Relaxed surfaces of RbTe2Sc4As3 (R-3m)

Miller indices refer to the conventional cell with roughly a = 4.0 Å, c = 54.6 Å. A slab's termination, or an adsorbate's site, needn't be the most stable one. Unless it was free, the lattice is the bulk crystal's, which may come from another functional.

A (0001) slab (6 As, 2 Rb, 8 Sc and 4 Te atoms), relaxed in r2SCAN:
20
Lattice="4.0008 0 0 0 6.9296 0 0 0 34.0646" pbc="T T F"
Rb 0 6.898 8.265
Te 0 2.365 10.635
Te 2 5.724 10.692
Sc 2 1.17 12.368
Sc 0 4.605 12.431
As 0 0.007 13.934
As 2 3.459 13.953
Sc 0 2.304 15.489
Sc 2 5.78 15.485
As 2 1.155 17.032
As 0 4.62 17.032
Sc 0 0.006 18.575
Sc 2 3.46 18.58
As 0 2.303 20.13
As 2 5.781 20.112
Sc 0 4.634 21.633
Sc 2 1.14 21.697
Te 2 3.515 23.372
Te 0 6.874 23.429
Rb 0 2.341 25.799

A (0001) slab with As3Sc4Te2 beyond the crystal's formula (6 As, 1 Rb, 8 Sc and 4 Te atoms), relaxed in r2SCAN:
19
Lattice="4.0008 0 0 -2.0004 3.4648 0 0 0 46.8056" pbc="T T F"
Te 0 0 7.941
Sc 0 2.31 9.653
As 2 1.155 11.256
Sc 0 0 12.761
As 0 2.31 14.333
Sc 2 1.155 15.855
As 0 0 17.416
Sc 0 2.31 18.941
Te 2 1.155 20.69
Rb 0 0 23.403
Te 0 2.31 26.116
Sc 2 1.155 27.864
As 0 0 29.389
Sc 0 2.31 30.951
As 2 1.155 32.473
Sc 0 0 34.044
As 0 2.31 35.55
Sc 2 1.155 37.152
Te 0 0 38.865
